Relaxed surfaces of GeHf2Ni9 (P4/mmm)

Miller indices refer to the conventional cell with roughly a = 3.7 Å, c = 10.8 Å. A slab's termination, or an adsorbate's site, needn't be the most stable one. Unless it was free, the lattice is the bulk crystal's, which may come from another functional.

A (113) slab (5 Ge, 10 Hf and 45 Ni atoms), relaxed in r2SCAN:
60
Lattice="5.1755 0 0 2.5878 13.3081 0 0 0 23.5537" pbc="T T F"
Hf 5.176 2.848 7.486
Hf 2.588 7.42 7.538
Ni 1.3 0.566 7.584
Ni 3.875 0.566 7.584
Ni 2.588 2.879 7.587
Ni 1.311 5.128 7.581
Ni 3.865 5.128 7.581
Ni 5.176 7.479 7.635
Ge 5.176 11.793 7.55
Ni 2.588 11.778 7.689
Ni 3.899 9.712 7.793
Ni 6.452 9.712 7.793
Hf 2.588 1.357 9.624
Ni 5.176 1.356 9.617
Ni 1.27 3.608 9.644
Ni 3.905 3.608 9.644
Hf 5.176 5.889 9.608
Ni 2.588 5.918 9.654
Ni 3.855 8.148 9.717
Ni 6.496 8.148 9.717
Ge 2.588 10.281 9.744
Ni 3.886 12.366 9.669
Ni 6.465 12.366 9.669
Ni 5.176 10.256 9.796
Ni 1.294 2.125 11.777
Ni 3.882 2.125 11.777
Hf 2.588 4.381 11.765
Ni 5.176 4.404 11.787
Ni 1.3 6.653 11.776
Ni 3.875 6.653 11.776
Ni 2.588 8.779 11.777
Ge 5.176 8.779 11.777
Ni 3.875 10.906 11.778
Ni 6.476 10.906 11.778
Hf 2.588 13.178 11.789
Ni 5.176 13.155 11.766
Ge 2.588 7.277 13.81
Ni 5.176 7.303 13.758
Ni 3.855 9.411 13.837
Ni 6.496 9.411 13.837
Ni 1.318 0.643 13.91
Ni 3.858 0.643 13.91
Ni 2.588 2.895 13.936
Hf 5.176 2.894 13.929
Ni 1.289 5.193 13.884
Ni 3.886 5.193 13.884
Ni 2.588 11.641 13.899
Hf 5.176 11.67 13.946
Ni 3.899 7.847 15.761
Ni 6.452 7.847 15.761
Ni 2.588 5.781 15.864
Ni 5.176 10.08 15.919
Ni 5.176 1.372 15.967
Ni 1.288 3.684 15.969
Ni 3.888 3.684 15.969
Ge 5.176 5.766 16.003
Hf 2.588 10.139 16.016
Ni 3.865 12.431 15.972
Ni 6.486 12.431 15.972
Hf 2.588 1.403 16.068

A (001) slab (1 Ge, 2 Hf and 9 Ni atoms), relaxed in r2SCAN with the first 4 atoms held:
12
Lattice="3.6596 0 0 0 3.6596 0 0 0 24.1331" pbc="T T F"
Hf 0 0 11.047
Ni 1.83 1.83 11.03
Ni 1.83 0 12.905
Ni 0 1.83 12.905
Ge 0 0 7.533
Ni 1.83 1.83 7.505
Ni 1.83 0 9.162
Ni 0 1.83 9.162
Hf 0 0 14.813
Ni 1.83 1.83 14.789
Ni 1.83 0 16.561
Ni 0 1.83 16.561

A (100) slab (3 Ge, 6 Hf and 27 Ni atoms), relaxed in r2SCAN with the first 12 atoms held:
36
Lattice="3.6596 0 0 0 10.8092 0 0 0 24.1491" pbc="T T F"
Ge 0 0 11.16
Ni 1.83 1.676 11.16
Hf 0 3.547 11.16
Ni 1.83 5.405 11.16
Hf 0 7.262 11.16
Ni 1.83 9.133 11.16
Ni 1.83 0 12.989
Ni 0 1.676 12.989
Ni 1.83 3.53 12.989
Ni 0 5.405 12.989
Ni 1.83 7.279 12.989
Ni 0 9.133 12.989
Ge 0 0 7.43
Hf 0 3.539 7.401
Hf 0 7.27 7.401
Ni 1.83 1.559 7.661
Ni 1.83 5.405 7.695
Ni 1.83 9.251 7.661
Ni 0 1.704 9.302
Ni 1.83 3.5 9.256
Ni 0 5.405 9.29
Ni 1.83 7.31 9.256
Ni 0 9.106 9.302
Ni 1.83 0 9.457
Ge 0 0 14.807
Ni 1.83 1.695 14.797
Ni 1.83 9.115 14.797
Hf 0 3.569 14.875
Ni 1.83 5.405 14.893
Hf 0 7.241 14.875
Ni 1.83 0 16.5
Ni 0 1.629 16.529
Ni 0 9.18 16.529
Ni 1.83 3.486 16.616
Ni 0 5.405 16.629
Ni 1.83 7.324 16.616

A (112) slab (5 Ge, 10 Hf and 45 Ni atoms), relaxed in r2SCAN with the first 24 atoms held:
60
Lattice="5.1755 0 0 0 11.9843 0 0 0 26.3127" pbc="T T F"
Ni 0 8.632 11.001
Ge 2.588 8.632 11.001
Ni 1.294 6.561 11.444
Ni 3.882 6.561 11.444
Hf 0 4.315 11.803
Ni 2.588 4.33 11.811
Ni 1.294 2.081 12.168
Ni 3.882 2.081 12.168
Ni 0 11.815 12.525
Hf 2.588 11.831 12.533
Ni 1.294 9.585 12.892
Ni 3.882 9.585 12.892
Ge 0 7.514 13.335
Ni 2.588 7.514 13.335
Ni 1.294 5.444 13.778
Ni 3.882 5.444 13.778
Ni 0 3.213 14.145
Hf 2.588 3.197 14.137
Ni 1.294 0.963 14.502
Ni 3.882 0.963 14.502
Hf 0 10.713 14.867
Ni 2.588 10.698 14.859
Ni 1.294 8.467 15.226
Ni 3.882 8.467 15.226
Ni 1.221 4.186 7.663
Ni 3.955 4.186 7.663
Ni 0 2.022 7.916
Hf 2.588 2.027 7.855
Ni 1.281 11.786 8.306
Ni 3.895 11.786 8.306
Ge 0 9.737 8.601
Ni 2.588 9.739 8.753
Ni 1.268 7.719 9.18
Ni 3.908 7.719 9.18
Ni 0 5.513 9.44
Hf 2.588 5.462 9.409
Ni 1.323 3.193 9.85
Ni 3.853 3.193 9.85
Ni 2.588 0.94 10.178
Hf 0 0.958 10.181
Ni 1.289 10.684 10.591
Ni 3.887 10.684 10.591
Ni 0 6.4 15.615
Ge 2.588 6.401 15.653
Ni 1.288 4.348 16.078
Ni 3.887 4.348 16.078
Hf 0 2.084 16.477
Ni 2.588 2.066 16.488
Ni 1.309 11.788 16.904
Ni 3.866 11.788 16.904
Ni 0 9.529 17.134
Hf 2.588 9.569 17.237
Ni 1.277 7.319 17.454
Ni 3.899 7.319 17.454
Ni 2.588 5.305 17.912
Ge 0 5.314 18.059
Ni 1.298 3.242 18.353
Ni 3.878 3.242 18.353
Ni 0 1.066 18.683
Hf 2.588 1.059 18.752
